Relaxed structures: P41212 SiO2(100) on Pnma SnS(100)

3 cells of SiO2(100) on 6 of SnS(100), with [011] along [001]; the film is strained by +4.9% and −1.5% in the plane and −0.5% along its normal. The learned potential PET-MAD placed the film on the substrate, for up to three pairs of terminations. DFT then relaxed up to 6 Å on each side of the interface, with the rest of the substrate held and the rest of the film rigid, and the same atoms of each slab alone.

The interface (96 O, 48 S, 48 Si and 48 Sn atoms), relaxed in r2SCAN+rVV10:
240
Lattice="0 8.8518 0 -11.8867 0 0 0 0 53.76" pbc="T T F"
Sn -8.92 3.968 6.604
Sn -4.958 3.968 6.604
Sn -0.996 3.968 6.604
Sn -8.92 8.394 6.604
Sn -4.958 8.394 6.604
Sn -0.996 8.394 6.604
S -10.901 2.235 6.968
S -6.939 2.235 6.968
S -2.977 2.235 6.968
S -10.901 6.661 6.968
S -6.939 6.661 6.968
S -2.977 6.661 6.968
S -8.922 0.009 9.169
S -4.96 0.009 9.169
S -0.997 0.009 9.169
S -8.922 4.435 9.169
S -4.96 4.435 9.169
S -0.997 4.435 9.169
Sn -10.906 1.739 9.517
Sn -6.944 1.739 9.517
Sn -2.982 1.739 9.517
Sn -10.906 6.165 9.517
Sn -6.944 6.165 9.517
Sn -2.982 6.165 9.517
Sn -8.915 2.769 12.215
Sn -4.953 2.769 12.215
Sn -0.991 2.769 12.215
Sn -8.915 7.195 12.215
Sn -4.953 7.195 12.215
Sn -0.991 7.195 12.215
S -10.896 0.069 12.562
S -6.934 0.069 12.562
S -2.972 0.069 12.562
S -10.896 4.495 12.562
S -6.934 4.495 12.562
S -2.972 4.495 12.562
S -8.915 2.282 14.806
S -4.953 2.282 14.806
S -0.991 2.282 14.806
S -8.915 6.708 14.806
S -4.953 6.708 14.806
S -0.991 6.708 14.806
Sn -10.896 0.557 15.152
Sn -6.934 0.557 15.152
Sn -2.972 0.557 15.152
Sn -10.896 4.982 15.152
Sn -6.934 4.982 15.152
Sn -2.972 4.982 15.152
Sn -8.915 3.869 17.797
Sn -4.953 3.869 17.797
Sn -0.991 3.869 17.797
Sn -8.915 8.295 17.797
Sn -4.953 8.295 17.797
Sn -0.991 8.295 17.797
S -10.896 2.144 18.143
S -6.934 2.144 18.143
S -2.972 2.144 18.143
S -10.896 6.569 18.143
S -6.934 6.569 18.143
S -2.972 6.569 18.143
S -8.915 4.356 20.387
S -4.953 4.356 20.387
S -0.991 4.356 20.387
S -8.915 8.782 20.387
S -4.953 8.782 20.387
S -0.991 8.782 20.387
Sn -10.896 1.656 20.734
Sn -6.934 1.656 20.734
Sn -2.972 1.656 20.734
Sn -10.896 6.082 20.734
Sn -6.934 6.082 20.734
Sn -2.972 6.082 20.734
Sn -0.968 2.998 23.01
Sn -8.986 7.523 23.006
Sn -1.004 7.441 23.21
Sn -5.066 2.898 23.27
S -6.976 4.591 23.416
Sn -8.889 2.838 23.499
S -2.962 4.52 23.545
S -10.875 0.174 23.619
S -2.842 0.341 23.628
Sn -4.857 7.551 23.564
S -6.996 0.237 23.881
S -10.943 4.527 23.992
S -1.168 6.822 25.779
S -5.126 2.825 25.904
S -8.681 2.333 26.105
Sn -3.254 5.124 26.064
S -4.976 7.629 26.19
Sn -6.504 0.831 26.417
Sn -7.071 4.715 26.54
Sn -11.222 5.077 26.563
Sn -10.898 0.893 26.814
Sn -2.614 8.757 26.977
S -1.578 3.436 27.083
S -9.467 7.467 27.182
O -6.419 4.553 28.448
O -2.563 7.476 28.576
O -10.551 1.566 28.71
Si -2.236 3.991 29.048
O -3.819 4.326 29.017
O -11.822 7.382 29.048
Si -6.423 1.093 29.051
Si -10.211 7.207 29.175
O -7.945 1.526 29.259
O -5.404 2.29 29.428
Si -5.347 3.931 29.442
Si -1.425 6.92 29.542
O -1.417 5.284 29.566
Si -9.434 1.121 29.755
O -9.908 5.781 29.892
O -6.009 8.631 29.888
O -1.951 2.697 29.955
O -9.518 8.37 30.053
O -5.614 4.47 30.951
O -1.616 7.472 31.053
O -9.535 1.855 31.174
Si -9.694 5.3 31.44
Si -5.737 8.175 31.432
Si -1.762 2.28 31.506
O -8.176 4.78 31.613
O -4.193 7.747 31.601
O -6.618 6.859 31.724
O -2.671 0.988 31.799
O -0.229 1.88 31.765
O -10.698 4.095 31.845
Si -6.66 5.251 31.91
Si -2.704 8.233 31.97
Si -10.668 2.498 32.097
O -6.129 0.566 32.398
O -2.196 3.552 32.398
O -10.047 6.553 32.391
O -6.301 4.878 33.44
O -2.375 7.846 33.497
O -10.294 2.056 33.595
Si -6.262 1.142 33.916
Si -2.3 4.093 33.916
Si -10.224 7.043 33.916
O -5.344 2.468 34.104
O -1.381 5.418 34.104
O -9.306 8.369 34.104
O -7.763 1.625 34.223
O -3.801 4.575 34.223
O -11.725 7.526 34.223
Si -9.274 1.112 34.421
Si -5.312 4.063 34.421
Si -1.35 7.013 34.421
O -1.862 2.865 34.875
O -9.787 5.816 34.875
O -5.824 8.767 34.875
O -9.689 1.43 35.946
O -5.727 4.381 35.946
O -1.765 7.332 35.946
Si -1.777 2.292 36.382
Si -9.702 5.243 36.382
Si -5.739 8.194 36.382
O -2.696 0.967 36.572
O -10.62 3.918 36.572
O -6.658 6.868 36.572
O -0.276 1.809 36.688
O -8.2 4.759 36.688
O -4.238 7.71 36.688
Si -10.652 2.322 36.886
Si -6.69 5.272 36.886
Si -2.728 8.223 36.886
O -6.177 0.569 37.34
O -2.215 3.52 37.34
O -10.14 6.47 37.34
O -10.236 2.006 38.412
O -6.274 4.957 38.412
O -2.312 7.907 38.412
Si -6.262 1.142 38.847
Si -2.3 4.093 38.847
Si -10.224 7.043 38.847
O -5.344 2.468 39.035
O -1.381 5.418 39.035
O -9.306 8.369 39.035
O -7.763 1.625 39.154
O -3.801 4.575 39.154
O -11.725 7.526 39.154
Si -9.274 1.112 39.351
Si -5.312 4.063 39.351
Si -1.35 7.013 39.351
O -1.862 2.865 39.806
O -9.787 5.816 39.806
O -5.824 8.767 39.806
O -9.689 1.43 40.876
O -5.727 4.381 40.876
O -1.765 7.332 40.876
Si -1.777 2.292 41.313
Si -9.702 5.243 41.313
Si -5.739 8.194 41.313
O -2.696 0.967 41.502
O -10.62 3.918 41.502
O -6.658 6.868 41.502
O -0.276 1.809 41.619
O -8.2 4.759 41.619
O -4.238 7.71 41.619
Si -10.652 2.322 41.817
Si -6.69 5.272 41.817
Si -2.728 8.223 41.817
O -6.177 0.569 42.27
O -2.215 3.52 42.27
O -10.14 6.47 42.27
O -10.186 2.044 43.346
O -6.224 4.994 43.346
O -2.261 7.945 43.346
Si -6.203 1.142 43.78
O -5.307 2.489 43.83
Si -2.241 4.093 43.78
O -1.344 5.44 43.83
Si -10.165 7.043 43.78
O -9.269 8.39 43.83
Si -9.228 1.084 44.245
O -7.711 1.593 44.174
Si -5.266 4.035 44.245
O -3.749 4.543 44.174
Si -1.303 6.986 44.245
O -11.673 7.494 44.174
O -5.576 0.01 44.737
O -1.613 2.96 44.737
O -9.538 5.911 44.737
O -9.904 1.295 45.735
O -5.942 4.246 45.735
O -1.979 7.196 45.735
O -2.638 0.938 46.002
O -10.562 3.889 46.002
O -6.6 6.84 46.002
Si -10.956 2.401 46.14
Si -6.994 5.351 46.14
Si -3.032 8.302 46.14
Si -1.991 2.47 46.287
Si -9.916 5.421 46.287
Si -5.954 8.372 46.287
O -0.429 1.954 46.761
O -8.354 4.905 46.761
O -4.392 7.856 46.761
O -6.779 0.462 47.148
O -2.817 3.413 47.148
O -10.741 6.363 47.148

The strained slab of P41212 SiO2(100) alone (96 O and 48 Si atoms), relaxed in r2SCAN+rVV10:
144
Lattice="0 8.8518 0 -11.8867 0 0 0 0 32" pbc="T T F"
O -10.816 1.784 6.789
O -6.853 4.734 6.789
O -2.89 7.686 6.789
O -8.057 1.411 7.058
O -4.095 4.362 7.058
O -0.132 7.313 7.058
Si -9.652 1.194 7.569
Si -6.62 1.252 7.622
Si -5.689 4.144 7.569
Si -2.658 4.203 7.622
Si -1.727 7.095 7.569
Si -10.582 7.154 7.622
O -5.623 2.438 7.708
O -1.66 5.389 7.708
O -9.585 8.34 7.708
O -2.157 2.801 8.134
O -10.082 5.751 8.134
O -6.12 8.701 8.134
O -9.514 1.618 9.174
O -5.551 4.569 9.174
O -1.589 7.519 9.174
Si -1.767 2.27 9.641
Si -9.691 5.221 9.641
Si -5.729 8.171 9.641
O -0.231 1.849 9.784
O -8.155 4.799 9.784
O -4.193 7.75 9.784
O -2.685 1.004 9.986
O -10.609 3.955 9.986
O -6.647 6.905 9.986
Si -10.609 2.338 10.107
Si -6.647 5.289 10.107
Si -2.684 8.239 10.108
O -6.112 0.604 10.555
O -2.15 3.554 10.555
O -10.074 6.505 10.555
O -10.278 1.934 11.639
O -6.316 4.885 11.639
O -2.353 7.836 11.639
Si -6.253 1.137 12.076
Si -2.29 4.087 12.076
Si -10.215 7.038 12.076
O -5.334 2.462 12.264
O -1.372 5.413 12.264
O -9.297 8.364 12.264
O -7.754 1.62 12.383
O -3.792 4.57 12.383
O -11.716 7.521 12.383
Si -9.265 1.107 12.58
Si -5.303 4.058 12.58
Si -1.34 7.008 12.58
O -1.853 2.86 13.035
O -9.777 5.811 13.035
O -5.815 8.761 13.035
O -9.68 1.425 14.105
O -5.718 4.376 14.105
O -1.755 7.327 14.105
Si -1.768 2.287 14.541
Si -9.692 5.238 14.541
Si -5.73 8.189 14.541
O -2.687 0.962 14.731
O -10.611 3.913 14.731
O -6.649 6.863 14.731
O -0.267 1.804 14.848
O -8.191 4.754 14.848
O -4.229 7.705 14.848
Si -10.643 2.317 15.046
Si -6.681 5.267 15.046
Si -2.719 8.218 15.046
O -6.168 0.564 15.499
O -2.206 3.515 15.499
O -10.13 6.465 15.499
O -10.227 2.001 16.571
O -6.265 4.951 16.571
O -2.303 7.902 16.571
Si -6.253 1.137 17.006
Si -2.29 4.087 17.006
Si -10.215 7.038 17.006
O -5.334 2.462 17.194
O -1.372 5.413 17.194
O -9.297 8.364 17.194
O -7.754 1.62 17.313
O -3.792 4.57 17.313
O -11.716 7.521 17.313
Si -9.265 1.107 17.511
Si -5.303 4.058 17.511
Si -1.34 7.008 17.511
O -1.853 2.86 17.965
O -9.777 5.811 17.965
O -5.815 8.761 17.965
O -9.68 1.425 19.036
O -5.718 4.376 19.036
O -1.755 7.327 19.036
Si -1.768 2.287 19.472
Si -9.692 5.238 19.472
Si -5.73 8.189 19.472
O -2.687 0.962 19.662
O -10.611 3.913 19.662
O -6.649 6.863 19.662
O -0.267 1.804 19.778
O -8.191 4.754 19.778
O -4.229 7.705 19.778
Si -10.643 2.317 19.977
Si -6.681 5.267 19.977
Si -2.719 8.218 19.977
O -6.168 0.564 20.43
O -2.206 3.515 20.43
O -10.13 6.465 20.43
O -10.177 2.039 21.505
O -6.214 4.989 21.505
O -2.252 7.94 21.505
Si -6.194 1.137 21.94
Si -2.232 4.088 21.94
Si -10.156 7.038 21.94
O -5.298 2.484 21.989
O -1.335 5.434 21.989
O -9.26 8.385 21.989
O -7.702 1.587 22.333
O -3.74 4.538 22.333
O -11.664 7.489 22.333
Si -9.219 1.079 22.404
Si -5.256 4.03 22.404
Si -1.294 6.981 22.404
O -5.566 0.004 22.897
O -1.604 2.955 22.897
O -9.529 5.906 22.897
O -9.895 1.29 23.895
O -5.932 4.241 23.895
O -1.97 7.191 23.895
O -2.629 0.933 24.162
O -10.553 3.884 24.162
O -6.591 6.835 24.162
Si -10.947 2.396 24.3
Si -6.985 5.346 24.3
Si -3.023 8.297 24.3
Si -1.982 2.465 24.447
Si -9.906 5.416 24.447
Si -5.944 8.367 24.447
O -0.42 1.949 24.921
O -8.345 4.9 24.921
O -4.382 7.851 24.921
O -6.77 0.457 25.307
O -2.808 3.407 25.307
O -10.732 6.358 25.307

The interface (96 O, 48 S, 48 Si and 48 Sn atoms), relaxed in r2SCAN+rVV10:
240
Lattice="0 8.8518 0 -11.8867 0 0 0 0 56" pbc="T T F"
Sn -8.92 3.968 7.235
Sn -4.958 3.968 7.235
Sn -0.996 3.968 7.235
Sn -8.92 8.394 7.235
Sn -4.958 8.394 7.235
Sn -0.996 8.394 7.235
S -10.901 2.235 7.598
S -6.939 2.235 7.598
S -2.977 2.235 7.598
S -10.901 6.661 7.598
S -6.939 6.661 7.598
S -2.977 6.661 7.598
S -8.922 0.009 9.799
S -4.96 0.009 9.799
S -0.997 0.009 9.799
S -8.922 4.435 9.799
S -4.96 4.435 9.799
S -0.997 4.435 9.799
Sn -10.906 1.739 10.147
Sn -6.944 1.739 10.147
Sn -2.982 1.739 10.147
Sn -10.906 6.165 10.147
Sn -6.944 6.165 10.147
Sn -2.982 6.165 10.147
Sn -8.915 2.769 12.845
Sn -4.953 2.769 12.845
Sn -0.991 2.769 12.845
Sn -8.915 7.195 12.845
Sn -4.953 7.195 12.845
Sn -0.991 7.195 12.845
S -10.896 0.069 13.192
S -6.934 0.069 13.192
S -2.972 0.069 13.192
S -10.896 4.495 13.192
S -6.934 4.495 13.192
S -2.972 4.495 13.192
S -8.915 2.282 15.436
S -4.953 2.282 15.436
S -0.991 2.282 15.436
S -8.915 6.708 15.436
S -4.953 6.708 15.436
S -0.991 6.708 15.436
Sn -10.896 0.557 15.782
Sn -6.934 0.557 15.782
Sn -2.972 0.557 15.782
Sn -10.896 4.982 15.782
Sn -6.934 4.982 15.782
Sn -2.972 4.982 15.782
Sn -8.915 3.869 18.427
Sn -4.953 3.869 18.427
Sn -0.991 3.869 18.427
Sn -8.915 8.295 18.427
Sn -4.953 8.295 18.427
Sn -0.991 8.295 18.427
S -10.896 2.144 18.773
S -6.934 2.144 18.773
S -2.972 2.144 18.773
S -10.896 6.569 18.773
S -6.934 6.569 18.773
S -2.972 6.569 18.773
S -8.915 4.356 21.017
S -4.953 4.356 21.017
S -0.991 4.356 21.017
S -8.915 8.782 21.017
S -4.953 8.782 21.017
S -0.991 8.782 21.017
Sn -10.896 1.656 21.364
Sn -6.934 1.656 21.364
Sn -2.972 1.656 21.364
Sn -10.896 6.082 21.364
Sn -6.934 6.082 21.364
Sn -2.972 6.082 21.364
Sn -1.045 7.358 23.844
Sn -4.916 7.388 23.896
Sn -0.928 2.653 24.098
Sn -8.937 7.078 24.052
S -10.842 0.087 24.219
S -2.858 4.543 24.165
S -2.992 0.171 24.326
Sn -8.888 2.743 24.254
Sn -4.784 2.794 24.41
S -7.031 8.83 24.437
S -10.883 4.408 24.508
S -6.882 4.427 24.907
S -0.969 6.745 26.423
Sn -2.991 5.334 26.59
S -4.897 6.922 26.648
S -0.83 2.377 26.713
S -9.023 6.635 26.666
Sn -6.624 1.033 26.822
S -8.972 2.217 26.806
Sn -10.898 0.4 26.884
S -4.336 3.256 26.973
Sn -11.059 4.848 27.089
Sn -6.9 5.455 27.197
Sn -2.881 1.281 27.874
O -7.163 8.469 28.181
O -2.452 5.235 28.501
O -10.954 0.786 29.473
Si -7.33 8.287 29.74
O -4.814 4.895 29.801
Si -3.196 5.179 29.896
Si -6.321 5.41 29.921
O -8.883 7.957 30.122
O -6.461 6.988 30.227
Si -2.399 2.375 30.314
O -6.905 0.756 30.584
O -10.847 3.423 30.61
O -3.067 6.635 30.607
Si -10.266 8.583 30.586
Si -11.298 1.863 30.723
O -2.538 3.96 30.747
O -0.988 1.817 30.963
O -7.065 4.596 31.104
O -11.189 7.389 31.125
O -3.482 1.581 31.235
O -10.342 0.922 31.714
Si -7.006 1.192 32.142
Si -10.864 4.17 32.078
Si -3.036 7.084 32.148
O -7.989 2.466 32.318
O -9.38 4.736 32.34
O -0.065 5.325 32.344
Si -7.9 4.08 32.404
Si -0.06 6.942 32.489
O -1.541 7.571 32.519
O -4.092 8.252 32.504
Si -4.093 1.023 32.594
O -5.576 1.639 32.71
O -11.253 2.922 33.02
O -3.389 5.746 32.971
O -7.44 8.717 32.957
O -7.325 4.489 33.855
O -11.285 7.381 33.893
O -3.386 1.454 33.968
Si -11.357 2.266 34.477
Si -3.433 5.217 34.477
Si -7.395 8.167 34.477
O -10.439 0.94 34.665
O -2.514 3.891 34.665
O -6.477 6.841 34.665
O -0.972 1.783 34.783
O -4.934 4.734 34.783
O -8.896 7.684 34.783
Si -2.483 2.296 34.981
Si -6.445 5.246 34.981
Si -10.407 8.197 34.981
O -6.958 0.543 35.435
O -10.92 3.493 35.435
O -2.995 6.444 35.435
O -2.898 1.978 36.506
O -6.86 4.928 36.506
O -10.822 7.879 36.506
Si -6.872 1.115 36.942
Si -10.835 4.066 36.942
Si -2.91 7.017 36.942
O -7.791 2.441 37.132
O -11.753 5.391 37.132
O -3.829 8.342 37.132
O -5.371 1.599 37.249
O -9.333 4.55 37.249
O -1.409 7.5 37.249
Si -3.861 1.086 37.447
Si -7.823 4.037 37.447
Si -11.786 6.987 37.447
O -11.273 2.839 37.9
O -3.348 5.789 37.9
O -7.31 8.74 37.9
O -3.445 1.402 38.972
O -7.407 4.353 38.972
O -11.369 7.303 38.972
Si -11.357 2.266 39.407
Si -3.433 5.217 39.407
Si -7.395 8.167 39.407
O -10.439 0.94 39.595
O -2.514 3.891 39.595
O -6.477 6.841 39.595
O -0.972 1.783 39.714
O -4.934 4.734 39.714
O -8.896 7.684 39.714
Si -2.483 2.296 39.912
Si -6.445 5.246 39.912
Si -10.407 8.197 39.912
O -6.958 0.543 40.366
O -10.92 3.493 40.366
O -2.995 6.444 40.366
O -2.898 1.978 41.437
O -6.86 4.928 41.437
O -10.822 7.879 41.437
Si -6.872 1.115 41.873
Si -10.835 4.066 41.873
Si -2.91 7.017 41.873
O -7.791 2.441 42.062
O -11.753 5.391 42.062
O -3.829 8.342 42.062
O -5.371 1.599 42.179
O -9.333 4.55 42.179
O -1.409 7.5 42.179
Si -3.861 1.086 42.377
Si -7.823 4.037 42.377
Si -11.786 6.987 42.377
O -11.273 2.839 42.831
O -3.348 5.789 42.831
O -7.31 8.74 42.831
O -3.407 1.324 43.907
O -7.369 4.275 43.907
O -11.331 7.226 43.907
O -10.361 0.816 44.241
O -2.436 3.767 44.241
O -6.398 6.717 44.241
Si -11.292 2.119 44.264
Si -3.368 5.069 44.264
Si -7.33 8.02 44.264
O -0.898 1.719 44.695
O -4.861 4.67 44.695
O -8.823 7.62 44.695
Si -2.429 2.251 44.809
Si -6.391 5.201 44.809
Si -10.353 8.152 44.809
O -6.667 0.186 45.367
O -10.629 3.136 45.367
O -2.704 6.087 45.367
O -2.946 2.209 46.322
O -7.093 2.582 46.347
O -6.908 5.16 46.322
O -11.056 5.533 46.347
O -10.87 8.11 46.322
O -3.131 8.483 46.347
Si -6.225 1.295 46.384
Si -10.187 4.246 46.384
Si -2.262 7.196 46.384
O -5.028 1.037 47.329
O -8.991 3.987 47.329
O -1.066 6.938 47.329
Si -3.329 1.006 47.393
Si -7.291 3.957 47.393
Si -11.253 6.907 47.393
O -2.672 0.838 48.742
O -6.634 3.789 48.742
O -10.596 6.74 48.742

The strained slab of P41212 SiO2(100) alone (96 O and 48 Si atoms), relaxed in r2SCAN+rVV10:
144
Lattice="0 8.8518 0 -11.8867 0 0 0 0 34.56" pbc="T T F"
O -2.752 5.378 6.939
O -6.84 8.283 7.026
O -10.861 0.713 8.22
Si -3.191 5.343 8.381
Si -7.227 8.287 8.488
O -4.79 4.874 8.775
O -8.78 7.907 8.971
O -2.371 4.089 9.28
Si -11.154 1.81 9.399
Si -6.036 5.546 9.414
O -3.044 6.618 9.419
O -6.411 7.04 9.399
Si -10.168 8.537 9.353
O -6.924 0.76 9.452
O -10.828 3.398 9.465
O -0.911 1.772 9.604
Si -2.228 2.606 9.649
O -11.096 7.382 10.001
O -3.404 1.787 10.256
O -6.894 4.568 10.302
O -10.283 0.92 10.481
Si -10.844 4.11 10.944
Si -7.015 1.121 10.993
Si -2.964 7.032 10.952
O -9.359 4.651 11.247
O -0.012 5.299 11.202
O -7.983 2.393 11.292
Si -11.867 6.925 11.337
O -3.982 8.263 11.283
Si -7.907 3.984 11.438
O -1.482 7.516 11.352
Si -4.094 0.995 11.513
O -5.571 1.578 11.575
O -11.304 2.891 11.904
O -3.381 5.741 11.855
O -7.413 8.666 11.856
O -11.27 7.367 12.779
O -3.389 1.428 12.882
O -7.398 4.405 12.898
Si -11.356 2.255 13.377
Si -3.431 5.206 13.377
Si -7.394 8.156 13.377
O -10.438 0.93 13.565
O -2.513 3.88 13.565
O -6.476 6.831 13.565
O -0.971 1.772 13.684
O -4.933 4.723 13.684
O -8.895 7.673 13.684
Si -2.482 2.285 13.882
Si -6.444 5.236 13.882
Si -10.406 8.186 13.882
O -6.956 0.532 14.336
O -10.919 3.482 14.336
O -2.994 6.433 14.336
O -2.897 1.967 15.407
O -6.859 4.917 15.407
O -10.821 7.868 15.407
Si -6.871 1.105 15.843
Si -10.834 4.055 15.843
Si -2.909 7.006 15.843
O -7.79 2.43 16.032
O -11.752 5.381 16.032
O -3.828 8.331 16.032
O -5.37 1.588 16.149
O -9.332 4.539 16.149
O -1.408 7.49 16.149
Si -3.86 1.075 16.347
Si -7.822 4.026 16.347
Si -11.784 6.977 16.347
O -11.271 2.828 16.801
O -3.347 5.778 16.801
O -7.309 8.729 16.801
O -3.444 1.391 17.873
O -7.406 4.342 17.873
O -11.368 7.292 17.873
Si -11.356 2.255 18.308
Si -3.431 5.206 18.308
Si -7.394 8.156 18.308
O -10.438 0.93 18.496
O -2.513 3.88 18.496
O -6.476 6.831 18.496
O -0.971 1.772 18.614
O -4.933 4.723 18.614
O -8.895 7.673 18.614
Si -2.482 2.285 18.812
Si -6.444 5.236 18.812
Si -10.406 8.186 18.812
O -6.956 0.532 19.267
O -10.919 3.482 19.267
O -2.994 6.433 19.267
O -2.897 1.967 20.337
O -6.859 4.917 20.337
O -10.821 7.868 20.337
Si -6.871 1.105 20.773
Si -10.834 4.055 20.773
Si -2.909 7.006 20.773
O -7.79 2.43 20.963
O -11.752 5.381 20.963
O -3.828 8.331 20.963
O -5.37 1.588 21.08
O -9.332 4.539 21.08
O -1.408 7.49 21.08
Si -3.86 1.075 21.278
Si -7.822 4.026 21.278
Si -11.784 6.977 21.278
O -11.271 2.828 21.731
O -3.347 5.778 21.731
O -7.309 8.729 21.731
O -3.405 1.314 22.808
O -7.368 4.264 22.808
O -11.33 7.215 22.808
O -10.359 0.806 23.141
O -2.435 3.756 23.141
O -6.397 6.707 23.141
Si -11.291 2.108 23.164
Si -3.367 5.059 23.164
Si -7.329 8.009 23.164
O -0.897 1.708 23.596
O -4.859 4.659 23.596
O -8.822 7.609 23.596
Si -2.428 2.24 23.71
Si -6.39 5.191 23.71
Si -10.352 8.141 23.71
O -6.665 0.175 24.267
O -10.628 3.126 24.267
O -2.703 6.076 24.267
O -2.944 2.198 25.222
O -7.092 2.572 25.248
O -6.907 5.149 25.222
O -11.054 5.522 25.248
O -10.869 8.1 25.222
O -3.13 8.473 25.248
Si -6.223 1.284 25.284
Si -10.186 4.235 25.284
Si -2.261 7.185 25.284
O -5.027 1.026 26.229
O -8.989 3.977 26.229
O -1.065 6.927 26.229
Si -3.328 0.996 26.293
Si -7.29 3.946 26.293
Si -11.252 6.897 26.293
O -2.671 0.828 27.643
O -6.633 3.778 27.643
O -10.595 6.729 27.643
